Relaxed structures from a DFT study of these cases:
- bis(ethylcyclopentadienyl)ruthenium adsorbed on a full inhibitor layer of diethyl sulfide (bound by Et2S → C4H9S* + ½ H2; 2.7 per nm²) on bare Cu(111)
- the reaction Ru(EtCp)2 → C14H17Ru* + H* (by C-H scission; Ru(EtCp)2 = bis(ethylcyclopentadienyl)ruthenium) at a full inhibitor layer of diethyl sulfide (bound by Et2S → C4H9S* + ½ H2; 2.7 per nm²) on bare Cu(111)
- bis(ethylcyclopentadienyl)ruthenium adsorbed on a full inhibitor layer of diethyl sulfide (bound by Et2S → C4H9S* + ½ H2; 2.7 per nm²), less one molecule per cell, on bare Cu(111)
- the reaction Ru(EtCp)2 → C14H17Ru* + H* (by C-H scission; Ru(EtCp)2 = bis(ethylcyclopentadienyl)ruthenium) at a full inhibitor layer of diethyl sulfide (bound by Et2S → C4H9S* + ½ H2; 2.7 per nm²), less one molecule per cell, on bare Cu(111)

They can include metastable forms and reference structures, such as a clean host or a free molecule. Learned potentials proposed many of the starting structures, and made any amorphous part.

A slab (C30Cu108H54RuS4), relaxed in r2SCAN+rVV10 with the first 54 atoms held:
197
Lattice="13.0813 0 0 -6.5407 11.3288 0 0 0 30" pbc="T T F"
Cu 2.907 0 6
Cu 7.267 0 6
Cu 11.628 0 6
Cu 0.727 1.259 6
Cu 5.087 1.259 6
Cu 9.448 1.259 6
Cu -1.454 2.518 6
Cu 2.907 2.518 6
Cu 7.267 2.518 6
Cu 0.727 3.776 6
Cu 5.087 3.776 6
Cu 9.448 3.776 6
Cu -1.454 5.035 6
Cu 2.907 5.035 6
Cu 7.267 5.035 6
Cu -3.634 6.294 6
Cu 0.727 6.294 6
Cu 5.087 6.294 6
Cu -1.454 7.553 6
Cu 2.907 7.553 6
Cu 7.267 7.553 6
Cu -3.634 8.811 6
Cu 0.727 8.811 6
Cu 5.087 8.811 6
Cu -5.814 10.07 6
Cu -1.453 10.07 6
Cu 2.907 10.07 6
Cu 1.454 0 8.056
Cu 5.814 0 8.056
Cu 10.174 0 8.056
Cu -0.727 1.259 8.056
Cu 3.634 1.259 8.056
Cu 7.994 1.259 8.056
Cu 1.454 2.518 8.056
Cu 5.814 2.518 8.056
Cu 10.174 2.518 8.056
Cu -0.727 3.776 8.056
Cu 3.634 3.776 8.056
Cu 7.994 3.776 8.056
Cu -2.907 5.035 8.056
Cu 1.454 5.035 8.056
Cu 5.814 5.035 8.056
Cu -0.727 6.294 8.056
Cu 3.634 6.294 8.056
Cu 7.994 6.294 8.056
Cu -2.907 7.553 8.056
Cu 1.454 7.553 8.056
Cu 5.814 7.553 8.056
Cu -5.087 8.811 8.056
Cu -0.727 8.811 8.056
Cu 3.634 8.811 8.056
Cu -2.907 10.07 8.056
Cu 1.454 10.07 8.056
Cu 5.814 10.07 8.056
Cu 0.006 0.005 10.107
Cu 2.161 1.249 10.096
Cu 6.541 1.246 10.072
Cu 10.895 1.245 10.08
Cu 0.011 2.514 10.14
Cu 4.35 2.504 10.072
Cu 8.721 2.514 10.097
Cu 2.152 3.766 10.108
Cu 6.539 3.778 10.108
Cu 10.871 3.76 10.109
Cu -0.002 5.004 10.101
Cu 4.348 5.023 10.08
Cu 8.705 4.994 10.138
Cu -2.185 6.286 10.101
Cu 2.167 6.282 10.08
Cu 6.537 6.265 10.106
Cu -0.034 7.534 10.104
Cu 8.72 7.543 10.099
Cu 4.363 7.561 10.112
Cu 2.18 8.812 10.1
Cu 6.511 8.802 10.089
Cu -4.364 10.036 10.105
Cu 4.349 10.042 10.127
Cu -0.017 10.061 10.096
Cu -2.173 11.305 10.102
Cu 2.185 11.299 10.11
Cu -2.179 8.813 10.158
Cu 7.271 0.028 12.107
Cu 11.623 0.013 12.09
Cu 9.453 1.241 12.109
Cu 5.088 1.287 12.101
Cu 2.938 2.51 12.092
Cu 7.241 2.489 12.084
Cu 11.612 2.479 12.098
Cu 5.057 3.768 12.114
Cu -1.46 4.996 12.1
Cu 2.909 5.031 12.111
Cu 0.723 6.291 12.11
Cu 5.04 6.274 12.109
Cu 9.431 6.253 12.085
Cu 2.878 7.513 12.105
Cu 7.242 7.533 12.082
Cu 0.71 8.786 12.076
Cu 7.251 10.049 12.103
Cu -3.629 11.307 12.076
Cu 0.73 1.208 12.232
Cu 7.188 5.033 12.231
Cu -1.457 7.472 12.207
Cu -3.706 8.798 12.198
Cu 2.857 10.077 12.222
Cu -1.391 10.153 12.243
Cu 9.461 3.716 12.286
Cu 0.732 3.812 12.256
Cu 5.109 8.788 12.25
S -2.387 8.431 14.069
C 0.755 3.571 14.244
C 8.999 3.581 14.248
C 4.981 9.168 14.215
C -1.339 9.858 14.25
S 1.337 1.868 14.344
H 8.374 2.695 14.413
S 7.918 5.014 14.396
S 3.203 9.449 14.388
H 5.445 10.137 14.425
H -0.292 3.562 14.558
H -0.353 9.511 14.573
H 5.079 3.835 14.667
H 7.723 0.21 14.817
H 2.647 4.433 14.832
H -2.886 11.261 14.822
H 1.292 5.545 14.906
H 5.032 7.135 14.94
H 6.585 7.975 14.997
H 10.213 0.354 15.082
H 5.291 0.484 15.132
H 6.259 2.612 15.129
H 10.748 2.713 15.139
H -2.285 4.472 15.069
C 1.588 4.51 15.097
H 12.393 0.959 15.24
C 10.141 3.617 15.249
C 5.507 8.097 15.153
H -5.451 10.432 15.153
C -1.898 10.934 15.157
H -0.75 6.387 15.381
H -3.27 6.721 15.424
C 5.764 3.527 15.465
C 3.101 10.871 15.542
C 0.32 1.066 15.647
C -2.561 7.518 15.661
C 6.764 4.619 15.775
C 1.661 11.281 15.769
H 6.272 5.565 16.011
C -5.622 11.057 16.036
H 1.489 4.32 16.175
C -1.231 6.992 16.154
H 5.331 8.331 16.212
H 1.084 10.478 16.234
H -1.981 10.61 16.206
H 9.797 3.664 16.293
H 8.154 0.83 16.418
H 5.171 3.28 16.35
H 1.781 7.285 16.373
H -0.552 7.806 16.419
H -3.035 8.203 16.369
H 0.288 1.763 16.488
H 3.59 10.555 16.468
H -4.665 11.191 16.542
H 7.407 4.358 16.62
H 3.741 5.47 16.686
H 6.783 10.514 16.702
H -1.367 6.368 17.041
C 2.525 7.288 17.154
C 3.566 6.327 17.321
H 3.184 3.336 17.69
H 1.863 2.227 18.044
C 2.658 8.258 18.192
H 3.525 1.713 18.315
H 0.434 4.203 18.294
C 2.845 2.564 18.383
H 6.452 6.41 18.359
H 2.014 9.11 18.354
C 4.356 6.694 18.457
H 5.533 4.942 18.613
C 5.598 5.994 18.911
C 3.784 7.893 18.996
Ru 2.295 6.302 19.087
C 0.801 4.717 19.17
H -0.605 6.454 19.344
C 0.247 5.912 19.725
C 2.782 3.106 19.806
H 4.136 8.428 19.865
C 1.931 4.329 19.963
H 3.791 3.337 20.161
C 5.874 6.096 20.405
H 2.398 2.324 20.474
H 6.782 5.554 20.671
H 6.007 7.134 20.715
C 1.027 6.272 20.864
C 2.06 5.297 21.01
H 5.041 5.683 20.977
H 0.869 7.131 21.498
H 2.815 5.285 21.782

A slab (C30Cu108H54RuS4), relaxed in r2SCAN+rVV10 with the first 54 atoms held:
197
Lattice="13.0813 0 0 -6.5407 11.3288 0 0 0 30" pbc="T T F"
Cu 2.907 0 6
Cu 7.267 0 6
Cu 11.628 0 6
Cu 0.727 1.259 6
Cu 5.087 1.259 6
Cu 9.448 1.259 6
Cu -1.454 2.518 6
Cu 2.907 2.518 6
Cu 7.267 2.518 6
Cu 0.727 3.776 6
Cu 5.087 3.776 6
Cu 9.448 3.776 6
Cu -1.454 5.035 6
Cu 2.907 5.035 6
Cu 7.267 5.035 6
Cu -3.634 6.294 6
Cu 0.727 6.294 6
Cu 5.087 6.294 6
Cu -1.454 7.553 6
Cu 2.907 7.553 6
Cu 7.267 7.553 6
Cu -3.634 8.811 6
Cu 0.727 8.811 6
Cu 5.087 8.811 6
Cu -5.814 10.07 6
Cu -1.453 10.07 6
Cu 2.907 10.07 6
Cu 1.454 0 8.056
Cu 5.814 0 8.056
Cu 10.174 0 8.056
Cu -0.727 1.259 8.056
Cu 3.634 1.259 8.056
Cu 7.994 1.259 8.056
Cu 1.454 2.518 8.056
Cu 5.814 2.518 8.056
Cu 10.174 2.518 8.056
Cu -0.727 3.776 8.056
Cu 3.634 3.776 8.056
Cu 7.994 3.776 8.056
Cu -2.907 5.035 8.056
Cu 1.454 5.035 8.056
Cu 5.814 5.035 8.056
Cu -0.727 6.294 8.056
Cu 3.634 6.294 8.056
Cu 7.994 6.294 8.056
Cu -2.907 7.553 8.056
Cu 1.454 7.553 8.056
Cu 5.814 7.553 8.056
Cu -5.087 8.811 8.056
Cu -0.727 8.811 8.056
Cu 3.634 8.811 8.056
Cu -2.907 10.07 8.056
Cu 1.454 10.07 8.056
Cu 5.814 10.07 8.056
Cu 0.005 0.004 10.109
Cu 2.161 1.248 10.093
Cu 6.542 1.246 10.072
Cu 10.896 1.245 10.08
Cu 0.013 2.515 10.145
Cu 4.352 2.505 10.071
Cu 8.723 2.513 10.096
Cu 2.153 3.765 10.105
Cu 6.543 3.779 10.109
Cu 10.874 3.759 10.108
Cu -0.002 5.002 10.103
Cu 4.349 5.023 10.08
Cu 8.707 4.993 10.142
Cu -2.187 6.287 10.1
Cu 2.166 6.281 10.077
Cu 6.54 6.263 10.111
Cu -0.036 7.535 10.102
Cu 8.717 7.541 10.098
Cu 4.364 7.558 10.111
Cu -2.183 8.816 10.147
Cu 2.181 8.812 10.097
Cu 6.504 8.801 10.097
Cu -4.368 10.038 10.101
Cu 4.348 10.039 10.136
Cu -0.018 10.061 10.094
Cu -2.176 11.308 10.099
Cu 2.186 11.299 10.111
Cu 7.266 0.028 12.106
Cu 11.624 0.009 12.095
Cu 9.454 1.238 12.109
Cu 5.091 1.288 12.1
Cu 2.943 2.506 12.084
Cu 7.245 2.49 12.084
Cu 11.618 2.48 12.104
Cu 5.064 3.768 12.114
Cu -1.458 5.002 12.098
Cu 2.911 5.031 12.104
Cu 0.716 6.294 12.105
Cu 5.046 6.27 12.111
Cu 9.43 6.257 12.09
Cu 2.876 7.51 12.096
Cu 7.237 7.535 12.089
Cu 0.709 8.787 12.07
Cu 7.246 10.046 12.106
Cu -3.632 11.301 12.075
Cu 0.73 1.21 12.229
Cu -1.473 7.491 12.198
Cu -3.707 8.795 12.183
Cu 2.85 10.076 12.227
Cu -1.403 10.155 12.231
Cu 9.472 3.714 12.275
Cu 0.738 3.816 12.272
Cu 7.2 5.032 12.25
Cu 5.091 8.778 12.28
S -2.354 8.426 14.104
C 9.049 3.56 14.241
C 4.858 9.084 14.249
C -1.311 9.869 14.228
S 1.4 1.857 14.325
C 0.902 3.591 14.264
H 8.415 2.681 14.401
S 7.985 5.004 14.411
S 3.09 9.44 14.412
H -0.312 9.538 14.527
H 5.354 10.032 14.477
H -0.121 3.644 14.649
H 5.198 3.742 14.689
H 2.886 4.337 14.704
H 7.698 0.276 14.841
H 1.613 5.538 14.837
H -0.66 6.07 14.818
H -2.86 11.252 14.837
C 1.855 4.49 15.036
H 4.81 7.048 14.985
H -5.539 10.4 14.965
H 10.201 0.332 15.063
H 5.315 0.502 15.1
H 10.808 2.665 15.083
H -2.224 4.425 15.067
H 6.391 7.831 15.081
C -1.86 10.942 15.148
H 12.426 1.013 15.224
H 6.397 2.565 15.219
C 10.203 3.565 15.229
C 5.314 7.994 15.202
C 5.874 3.478 15.51
C 3.062 10.881 15.546
C 0.367 1.04 15.609
H -2.958 6.662 15.569
C -2.148 7.395 15.622
H 0.01 7.509 15.578
C -0.779 6.757 15.661
C 8.185 0.022 15.79
C 6.84 4.606 15.798
C -5.639 10.978 15.89
H 6.32 5.542 16.006
H 1.819 4.341 16.123
H -1.909 10.622 16.2
H 9.873 3.58 16.278
H 5.119 8.251 16.254
H 1.049 10.583 16.289
H 8.186 0.917 16.418
H 5.268 3.251 16.393
H -4.658 11.024 16.364
H 0.397 1.679 16.495
H -2.335 8.062 16.468
H 3.553 10.564 16.47
H -0.616 6.213 16.595
H 2.144 6.872 16.604
H 6.763 10.436 16.553
H 7.487 4.383 16.652
H -0.077 3.962 17.257
H 2.317 2.71 17.534
H 4.085 5.064 17.464
H 5.079 6.479 17.722
C 2.151 7.063 17.667
H 0.313 8.311 17.978
C 4.366 5.808 18.217
C 0.074 4.121 18.315
C 1.189 7.832 18.392
C 2.223 2.652 18.623
C 3.147 6.596 18.584
H 2.684 0.526 18.684
H 0.952 0.884 18.654
H -1.683 5.394 18.881
C 1.917 1.213 19.046
H 3.193 2.946 19.03
C 1.165 3.604 19.089
H 5.861 4.486 19.062
C -0.78 4.879 19.175
Ru 1.199 5.791 19.161
C 5.054 5.139 19.399
C 1.582 7.844 19.765
C 2.788 7.084 19.883
H 4.346 4.542 19.977
H 1.874 1.132 20.134
H 5.489 5.881 20.072
C 0.969 4.052 20.438
C -0.227 4.833 20.492
H 1.057 8.331 20.574
H 3.327 6.898 20.8
H 1.622 3.833 21.271
H -0.634 5.313 21.37

A slab (C30Cu108H54RuS4), relaxed in r2SCAN+rVV10 with the first 54 atoms held:
197
Lattice="13.0813 0 0 -6.5407 11.3288 0 0 0 30" pbc="T T F"
Cu 2.907 0 6
Cu 7.267 0 6
Cu 11.628 0 6
Cu 0.727 1.259 6
Cu 5.087 1.259 6
Cu 9.448 1.259 6
Cu -1.454 2.518 6
Cu 2.907 2.518 6
Cu 7.267 2.518 6
Cu 0.727 3.776 6
Cu 5.087 3.776 6
Cu 9.448 3.776 6
Cu -1.454 5.035 6
Cu 2.907 5.035 6
Cu 7.267 5.035 6
Cu -3.634 6.294 6
Cu 0.727 6.294 6
Cu 5.087 6.294 6
Cu -1.454 7.553 6
Cu 2.907 7.553 6
Cu 7.267 7.553 6
Cu -3.634 8.811 6
Cu 0.727 8.811 6
Cu 5.087 8.811 6
Cu -5.814 10.07 6
Cu -1.453 10.07 6
Cu 2.907 10.07 6
Cu 1.454 0 8.056
Cu 5.814 0 8.056
Cu 10.174 0 8.056
Cu -0.727 1.259 8.056
Cu 3.634 1.259 8.056
Cu 7.994 1.259 8.056
Cu 1.454 2.518 8.056
Cu 5.814 2.518 8.056
Cu 10.174 2.518 8.056
Cu -0.727 3.776 8.056
Cu 3.634 3.776 8.056
Cu 7.994 3.776 8.056
Cu -2.907 5.035 8.056
Cu 1.454 5.035 8.056
Cu 5.814 5.035 8.056
Cu -0.727 6.294 8.056
Cu 3.634 6.294 8.056
Cu 7.994 6.294 8.056
Cu -2.907 7.553 8.056
Cu 1.454 7.553 8.056
Cu 5.814 7.553 8.056
Cu -5.087 8.811 8.056
Cu -0.727 8.811 8.056
Cu 3.634 8.811 8.056
Cu -2.907 10.07 8.056
Cu 1.454 10.07 8.056
Cu 5.814 10.07 8.056
Cu 6.536 1.24 10.07
Cu 10.888 1.249 10.074
Cu 2.179 1.27 10.146
Cu 0.01 2.496 10.116
Cu 4.339 2.513 10.092
Cu 8.722 2.517 10.099
Cu 2.184 3.761 10.101
Cu 6.538 3.769 10.108
Cu 10.884 3.757 10.084
Cu -0.003 5.03 10.077
Cu 4.344 5.025 10.084
Cu 8.707 4.991 10.132
Cu -2.19 6.278 10.096
Cu 2.17 6.294 10.086
Cu 6.536 6.258 10.11
Cu 8.711 7.523 10.07
Cu -0.003 7.569 10.142
Cu 4.357 7.557 10.108
Cu -2.177 8.795 10.083
Cu 6.514 8.792 10.065
Cu -0.011 10.042 10.144
Cu 4.347 10.035 10.123
Cu -4.367 10.073 10.087
Cu -6.535 11.327 10.096
Cu -2.2 11.311 10.114
Cu 2.185 11.295 10.122
Cu 2.157 8.825 10.188
Cu 7.263 0.019 12.117
Cu 11.622 0.032 12.06
Cu 5.094 1.26 12.087
Cu 9.443 1.255 12.107
Cu -1.435 2.488 12.112
Cu 7.247 2.486 12.092
Cu 0.713 3.786 12.105
Cu 5.091 3.787 12.105
Cu -1.43 4.993 12.094
Cu 2.902 5.059 12.131
Cu 0.734 6.268 12.117
Cu 5.06 6.261 12.116
Cu 9.42 6.275 12.109
Cu -1.507 7.439 12.133
Cu 2.903 7.522 12.124
Cu 7.259 7.522 12.078
Cu -3.704 8.776 12.054
Cu 7.237 10.022 12.074
Cu -1.516 10.11 12.142
Cu 0.693 1.242 12.235
Cu 2.941 2.604 12.224
Cu 9.518 3.721 12.221
Cu 7.223 5.005 12.244
Cu 5.129 8.746 12.215
Cu -3.665 11.284 12.169
Cu 2.934 10.11 12.288
Cu 0.766 8.814 12.37
S -1.509 8.746 13.941
S 1.991 0.93 14.141
C 2.836 2.492 14.246
C 9.422 3.828 14.221
C 5.369 9.18 14.152
S 8.271 5.198 14.289
H 6.048 10.032 14.264
C 0.208 8.895 14.365
H 8.877 2.932 14.515
S 3.725 9.856 14.476
H 4.786 1.622 14.613
H 2.155 3.25 14.642
H 0.206 11.043 14.687
H 11.296 0.658 14.77
H 4.711 3.374 14.772
H -1.866 4.92 14.756
H 2.61 6.591 14.888
H 6.766 7.754 14.933
H 0.536 7.979 14.864
C 4.164 2.449 14.978
H -1.749 3.182 14.977
H 5.085 7.22 15.021
H -3.625 8.806 14.961
C 10.655 4.037 15.078
C 5.741 8.086 15.134
C 0.445 10.116 15.221
H 8.826 1.03 15.291
C -2.624 8.844 15.404
C 10.727 0.017 15.455
H 6.831 2.918 15.537
H 6.278 5.414 15.544
H 1.491 10.149 15.514
H -5.695 10.787 15.605
C 1.135 0.505 15.729
H 0.13 5.867 15.658
C 2.368 5.912 15.695
H 0.228 1.111 15.758
C 7.251 5.021 15.839
H -2.479 9.837 15.835
H -2.615 6.759 15.936
C 9.563 0.773 16.055
H 4.07 2.356 16.066
H 10.413 4.157 16.145
C 1.054 5.537 16.111
H 5.685 8.417 16.183
H -0.143 10.104 16.151
H 4.86 10.973 16.232
C 7.151 3.595 16.333
C -2.372 7.723 16.387
H 9.932 1.702 16.496
C 3.298 5.222 16.529
H 4.374 5.291 16.476
H 7.679 5.686 16.593
H 8.105 3.237 16.722
H -1.325 7.698 16.704
H 9.061 0.203 16.838
H 2.921 0.166 16.912
C 1.983 0.72 16.964
H 2.213 1.777 17.094
H 6.414 3.535 17.139
H 2.855 9.222 17.106
H -0.194 2.98 17.216
C 1.159 4.608 17.196
H -2.989 7.851 17.28
C 2.558 4.423 17.454
H 1.434 0.385 17.849
C 0.022 3.869 17.826
H -0.876 4.488 17.764
Ru 2.104 6.521 17.77
C 2.571 8.63 17.963
H 0.348 8.865 18.038
H 2.985 3.787 18.216
C 1.241 8.415 18.443
H 4.533 7.816 18.672
C 3.461 7.873 18.785
H -1.135 6.353 18.955
H 1.099 2.73 19.33
C 0.274 3.442 19.265
H -1.49 8.02 19.397
C 1.3 7.528 19.567
H -0.609 2.964 19.692
C -1.179 7.051 19.793
C 2.677 7.192 19.765
H 0.532 4.307 19.878
H 3.054 6.542 20.541
H -1.949 6.715 20.489
C 0.176 7.149 20.479
H 0.421 6.202 20.967
H 0.119 7.893 21.284

A slab (C16Cu108H36S4), relaxed in r2SCAN+rVV10 with the first 54 atoms held:
164
Lattice="13.0813 0 0 -6.5407 11.3288 0 0 0 25" pbc="T T F"
Cu 2.907 0 6
Cu 7.267 0 6
Cu 11.628 0 6
Cu 0.727 1.259 6
Cu 5.087 1.259 6
Cu 9.448 1.259 6
Cu -1.454 2.518 6
Cu 2.907 2.518 6
Cu 7.267 2.518 6
Cu 0.727 3.776 6
Cu 5.087 3.776 6
Cu 9.448 3.776 6
Cu -1.454 5.035 6
Cu 2.907 5.035 6
Cu 7.267 5.035 6
Cu -3.634 6.294 6
Cu 0.727 6.294 6
Cu 5.087 6.294 6
Cu -1.454 7.553 6
Cu 2.907 7.553 6
Cu 7.267 7.553 6
Cu -3.634 8.811 6
Cu 0.727 8.811 6
Cu 5.087 8.811 6
Cu -5.814 10.07 6
Cu -1.453 10.07 6
Cu 2.907 10.07 6
Cu 1.454 0 8.056
Cu 5.814 0 8.056
Cu 10.174 0 8.056
Cu -0.727 1.259 8.056
Cu 3.634 1.259 8.056
Cu 7.994 1.259 8.056
Cu 1.454 2.518 8.056
Cu 5.814 2.518 8.056
Cu 10.174 2.518 8.056
Cu -0.727 3.776 8.056
Cu 3.634 3.776 8.056
Cu 7.994 3.776 8.056
Cu -2.907 5.035 8.056
Cu 1.454 5.035 8.056
Cu 5.814 5.035 8.056
Cu -0.727 6.294 8.056
Cu 3.634 6.294 8.056
Cu 7.994 6.294 8.056
Cu -2.907 7.553 8.056
Cu 1.454 7.553 8.056
Cu 5.814 7.553 8.056
Cu -5.087 8.811 8.056
Cu -0.727 8.811 8.056
Cu 3.634 8.811 8.056
Cu -2.907 10.07 8.056
Cu 1.454 10.07 8.056
Cu 5.814 10.07 8.056
Cu 10.913 1.241 10.09
Cu 2.155 1.264 10.138
Cu 6.545 1.257 10.101
Cu 0.011 2.513 10.147
Cu 4.325 2.504 10.098
Cu 8.715 2.521 10.127
Cu 6.547 3.742 10.106
Cu 2.155 3.762 10.134
Cu 10.878 3.769 10.091
Cu -0.002 5.003 10.103
Cu 4.352 5.017 10.071
Cu 8.721 5.001 10.104
Cu -2.183 6.294 10.108
Cu 2.166 6.283 10.078
Cu 6.532 6.275 10.071
Cu -0.035 7.543 10.111
Cu 4.354 7.54 10.082
Cu -4.359 7.552 10.104
Cu 2.171 8.798 10.078
Cu 6.534 8.801 10.092
Cu -4.377 10.037 10.119
Cu -0.021 10.056 10.089
Cu 4.369 10.066 10.105
Cu -2.179 11.306 10.085
Cu 2.174 11.31 10.072
Cu 6.545 11.309 10.146
Cu -2.187 8.819 10.161
Cu 9.442 1.203 12.069
Cu 5.083 1.269 12.076
Cu 11.591 2.512 12.077
Cu 5.083 3.789 12.086
Cu -1.466 5.025 12.102
Cu 7.239 5.03 12.103
Cu 2.93 5.073 12.085
Cu 0.739 6.301 12.103
Cu 5.076 6.282 12.116
Cu 9.417 6.254 12.095
Cu 2.9 7.545 12.132
Cu 7.239 7.481 12.098
Cu 0.749 8.788 12.105
Cu 5.046 8.768 12.106
Cu 2.892 10.033 12.128
Cu -3.636 11.315 12.055
Cu 0.761 11.304 12.09
Cu 0.702 1.235 12.22
Cu 2.935 2.527 12.218
Cu 7.239 2.47 12.221
Cu -1.434 7.494 12.217
Cu -3.663 8.762 12.209
Cu 7.254 9.957 12.199
Cu -1.38 10.148 12.22
Cu 5.023 11.304 12.191
Cu 0.685 3.824 12.278
Cu 9.464 3.775 12.277
S -2.383 8.539 14.129
C -1.432 10.044 14.244
C 7.194 10.035 14.202
S -0.157 0.302 14.265
C 9.36 3.438 14.254
C 0.942 3.847 14.272
S 7.69 2.741 14.433
S 2.491 2.863 14.424
H 10.036 2.613 14.493
H 3.422 0.035 14.621
H -4.864 10.172 14.56
H 0.184 3.183 14.693
H 1.66 5.881 14.653
H 5.437 8.841 14.659
H -0.453 9.794 14.662
H 4.696 3.574 14.804
H 6.97 7.995 14.85
H 8.876 0.714 14.859
H 4.986 0.762 14.911
H -0.05 5.621 14.894
H 7.139 0.514 15.011
H 3.603 4.932 14.964
H -2.517 5.07 14.967
C 0.931 5.159 15.034
H 8.832 5.393 14.977
C 6.472 8.96 14.995
C -2.118 11.156 15.013
C 9.585 4.625 15.173
C 7.974 1.156 15.298
C 3.752 3.892 15.257
H -3.653 7.246 15.659
C -2.983 8.09 15.82
C -0.025 0.865 16.036
H 11.598 2.467 15.961
H 0.861 1.499 16.103
H 1.097 5.037 16.114
H 6.454 9.162 16.076
H -2.214 10.945 16.089
H 9.535 4.363 16.24
H -3.583 8.936 16.166
H 10.934 0.897 16.418
H -1.276 6.904 16.408
C 11.8 1.553 16.522
H -6.38 11.271 16.59
C 8.073 1.327 16.802
C 3.762 3.693 16.761
C -1.843 7.765 16.76
H -1.155 8.608 16.849
H 3.943 2.645 17.01
H 8.875 2.016 17.069
H 7.14 1.719 17.211
H 2.813 3.987 17.211
H 4.555 4.295 17.211
H 8.281 0.365 17.279
H 11.902 1.828 17.576
H -2.224 7.538 17.759
